Relaxed point defects in Na2ZrI6 (R-3)

Each is one defect in a periodic cell, named by the atoms that it adds and removes. Nearby atoms may have rearranged, and its site needn't be the most stable one. Unless it was free, the lattice is the bulk crystal's, which may come from another functional.

Te in place of one I atom (I35Na12TeZr6, charge -1), loosely relaxed in r2SCAN+rVV10:
54
Lattice="-3.7991 10.9671 -6.7635 -7.5982 8.7737 6.7635 7.5982 8.7737 6.7635" pbc="T T T"
Zr -3.902 11.166 -6.59
Te -4.875 13.032 -4.97
I -2.57 8.548 -1.71
I -2.313 13.22 -1.729
I -6.378 15.139 -1.703
I 1.211 15.121 -1.729
Na -7.692 17.571 -0.153
Na -0.013 4.273 -0.105
Na -3.8 10.959 -0.137
Na 0.059 17.59 -0.104
Zr -7.59 13.164 -0.021
Zr 0.001 13.167 -0.031
Na -0.008 8.761 0.103
Na -3.797 15.344 0.083
I -1.473 6.491 1.685
I -4.884 8.622 1.691
I 2.698 8.632 1.705
I -1.221 11.191 1.689
I -5.255 13.071 1.681
I 2.324 13.112 1.676
I -8.67 15.179 1.712
I -1.098 15.206 1.685
I 2.554 17.734 1.732
I -5.042 17.756 1.672
I -9.028 19.646 1.731
I -1.502 19.661 1.718
I -4.915 21.782 1.691
I 1.119 6.722 5.05
I 5.263 8.846 5.032
I -2.287 8.852 5.025
I -6.351 10.75 5.027
I 4.88 13.318 5.025
I 1.091 19.884 5.044
I -2.318 22.007 5.048
I 1.262 10.746 5.075
I -2.705 13.297 5.063
I -6.125 15.4 5.075
I 1.463 15.436 5.059
I -2.591 17.32 5.059
I -6.495 19.871 5.052
Na 0.009 13.159 6.656
Na -3.791 19.748 6.654
Zr 0.005 8.77 6.754
Zr -3.804 15.336 6.78
Zr 3.803 15.34 6.754
Na -3.773 24.215 6.836
Na -3.862 10.918 6.864
Na 3.919 10.923 6.894
Na -0.003 17.549 6.875
I -5.015 13.389 8.481
I 2.587 13.372 8.452
I -1.479 15.276 8.466
I -1.222 19.959 8.453
I 1.083 15.512 11.836

Te in place of one I atom (I35Na12TeZr6, charge +1), loosely relaxed in r2SCAN+rVV10:
54
Lattice="-3.7991 10.9671 -6.7635 -7.5982 8.7737 6.7635 7.5982 8.7737 6.7635" pbc="T T T"
Te -4.9 12.671 -4.746
I -2.557 8.475 -1.752
I -2.225 13.288 -1.775
I -6.265 15.312 -1.837
I 1.275 15.139 -1.715
Na -3.668 10.969 -0.261
Zr -7.505 13.38 -0.171
Na -7.543 17.607 -0.193
Na -0.191 17.417 -0.138
Zr 0.064 13.124 -0.027
Na 0.047 8.825 0.092
Na -3.706 15.423 0.072
Na -0.068 4.944 0.27
Zr 3.637 19.281 0.279
I -5.066 8.73 1.52
I -5.194 13.101 1.514
I 2.797 8.753 1.639
I 2.436 13.015 1.622
I -8.645 15.171 1.644
I -1.193 11.18 1.69
I -1.092 15.116 1.739
I -5.051 17.77 1.667
I -1.517 19.611 1.691
I -9.104 19.324 1.825
I -4.862 21.816 1.806
I -1.647 6.839 1.883
I 2.419 17.369 1.86
I 1.418 20.209 4.456
I -2.586 17.239 4.891
I -2.195 22.09 4.871
I 1.001 6.82 4.987
I 1.498 15.207 4.973
I -6.495 19.865 4.981
I -2.437 9.056 5.145
I 1.248 10.772 5.078
I -6.137 15.44 5.052
I 5.244 8.62 5.165
I -2.85 13.193 5.156
I 5.015 13.293 5.192
I -6.976 10.947 6.089
Na -3.714 19.753 6.435
Na 0.005 17.355 6.518
Na -0.068 13.106 6.674
Na -3.744 24.027 6.733
Zr -0.052 8.836 6.765
Zr -3.782 15.389 6.764
Zr 3.751 15.36 6.772
Na 3.851 10.9 6.913
Na -3.902 10.951 7.283
I -0.962 19.88 8.01
I -1.425 15.337 8.41
I 2.573 13.403 8.491
I -5.019 13.581 8.645
I 1.143 15.548 11.778

Te in place of one I atom (I35Na12TeZr6, charge +3), loosely relaxed in r2SCAN+rVV10:
54
Lattice="-3.7991 10.9671 -6.7635 -7.5982 8.7737 6.7635 7.5982 8.7737 6.7635" pbc="T T T"
Te -3.957 11.604 -3.342
I -2.51 13.515 -1.768
I -6.347 15.119 -1.81
I 1.191 15.072 -1.665
I -2.454 8.424 -1.581
Na -7.451 17.533 -0.262
Na -0.217 17.525 -0.302
Na -0.024 4.712 -0.137
Na -3.755 10.86 0.054
Zr -7.627 13.398 0.056
Zr 0.219 13.072 0.177
Na 0.063 8.73 0.291
Na -3.986 15.575 0.279
I -1.161 15.147 1.572
I 2.582 17.953 1.642
I -9.138 19.739 1.629
I -4.966 8.625 1.737
I 2.841 8.733 1.664
I -1.22 11.212 1.75
I -5.3 13.145 1.685
I -8.726 15.349 1.715
I -1.521 19.584 1.663
I -4.829 21.891 1.75
I -1.567 6.516 1.834
I 2.451 12.987 1.789
I -5.182 17.944 1.77
I 0.883 6.77 5.033
I 1.17 10.742 5.012
I -2.767 13.34 4.986
I 1.556 15.454 4.973
I -6.099 15.586 5
I -2.461 17.282 4.95
I -6.691 19.912 5.025
I 1.176 19.946 4.972
I -2.247 22.049 4.991
I 5.269 8.948 5.111
I -2.461 9.01 5.106
I -6.478 10.849 5.188
I 4.886 13.198 5.182
Na -3.759 19.681 6.4
Na -0.037 13.215 6.519
Zr -3.787 15.411 6.695
Zr -0.09 8.865 6.766
Zr 3.772 15.324 6.83
Na -3.808 23.989 6.845
Na -0.007 17.337 6.873
Na 3.556 11.007 6.954
Na -3.716 11.191 6.969
I -1.112 19.95 8.233
I -5.125 13.504 8.444
I 2.459 13.403 8.491
I -1.528 15.207 8.474
I 1.126 15.361 11.612
Zr 0.114 17.332 13.126

Te in place of one I atom (I35Na12TeZr6, atomic moments summing to 0.6 μB), relaxed in r2SCAN+rVV10:
54
Lattice="-3.7991 10.9671 -6.7635 -7.5982 8.7737 6.7635 7.5982 8.7737 6.7635" pbc="T T T"
Te -4.933 12.894 -4.952
I -2.57 8.496 -1.728
I -2.255 13.242 -1.739
I 1.286 15.127 -1.693
I -6.334 15.202 -1.73
Na -3.748 10.953 -0.168
Na -7.625 17.567 -0.169
Na -0.082 17.509 -0.145
Zr 0.051 13.136 -0.012
Zr -7.542 13.211 -0.05
Na 0.005 8.774 0.08
Na -3.741 15.376 0.066
Zr 3.714 19.649 0.112
Na -0.03 4.579 0.191
I -5.005 8.661 1.622
I 2.732 8.691 1.65
I -1.196 11.176 1.703
I 2.404 13.048 1.661
I -5.219 13.09 1.658
I -8.659 15.156 1.713
I -1.098 15.156 1.713
I -5.06 17.762 1.667
I -1.522 19.641 1.693
I -1.562 6.674 1.813
I 2.493 17.665 1.751
I -9.093 19.495 1.766
I -4.899 21.803 1.75
I -2.606 17.266 4.944
I 1.207 19.985 4.891
I 1.043 6.783 5.002
I 5.249 8.747 5.045
I 1.499 15.303 5.003
I -6.469 19.865 5.031
I -2.248 22.043 4.99
I -2.398 8.976 5.093
I 1.217 10.767 5.06
I -2.766 13.237 5.118
I 4.99 13.293 5.149
I -6.146 15.376 5.089
I -6.567 10.878 5.352
Na -3.719 19.737 6.531
Na 0.03 17.548 6.582
Na -0.027 13.147 6.688
Zr -0.049 8.805 6.754
Na 3.812 10.898 6.848
Zr 3.771 15.347 6.775
Zr -3.788 15.362 6.761
Na -3.729 24.133 6.834
Na -3.91 10.937 7.088
I -1.115 19.908 8.329
I -1.432 15.376 8.394
I 2.587 13.374 8.476
I -4.98 13.478 8.591
I 1.113 15.525 11.786

Te in place of one I atom (I35Na12TeZr6, charge +2, atomic moments summing to 0.6 μB), loosely relaxed in r2SCAN+rVV10:
54
Lattice="-3.7991 10.9671 -6.7635 -7.5982 8.7737 6.7635 7.5982 8.7737 6.7635" pbc="T T T"
Te -4.747 12.527 -4.591
I -2.294 13.285 -1.762
I -6.27 15.281 -1.834
I -2.573 8.483 -1.738
I 1.256 15.115 -1.736
Na -3.661 10.936 -0.17
Na -0.196 17.408 -0.177
Na -7.504 17.591 -0.185
Zr -7.513 13.408 -0.105
Zr 0.082 13.106 -0.027
Na 0.042 8.817 0.091
Na -3.729 15.457 0.071
Zr 3.731 19.152 0.21
Na -0.042 4.968 0.261
I -5.086 8.718 1.542
I -5.203 13.112 1.532
I 2.797 8.778 1.624
I 2.426 12.973 1.613
I -1.498 19.625 1.648
I -1.193 11.183 1.684
I -1.094 15.107 1.696
I -8.676 15.183 1.669
I -5.064 17.799 1.687
I 2.475 17.286 1.794
I -4.815 21.825 1.827
I 2.579 4.828 1.891
I -1.651 6.838 1.893
I -9.131 19.318 1.879
I 1.471 20.14 4.448
I -2.126 22.039 4.849
I -2.568 17.225 4.875
I 0.971 6.842 4.979
I 1.125 10.8 5.019
I 1.523 15.197 4.961
I -6.124 15.457 5.043
I -6.533 19.86 4.959
I -2.489 9.061 5.169
I -2.833 13.21 5.175
I 5.042 13.279 5.246
I 5.27 8.75 5.312
I -6.898 10.908 6.214
Na -3.72 19.723 6.366
Na -0.008 17.297 6.529
Na -0.078 13.16 6.705
Na -3.736 23.908 6.682
Zr -0.08 8.848 6.753
Na 3.58 11.021 6.823
Zr -3.787 15.407 6.762
Zr 3.752 15.378 6.787
Na -3.817 11.011 7.307
I -0.945 19.87 7.976
I 2.553 13.42 8.514
I -1.457 15.373 8.458
I 1.163 15.481 11.732
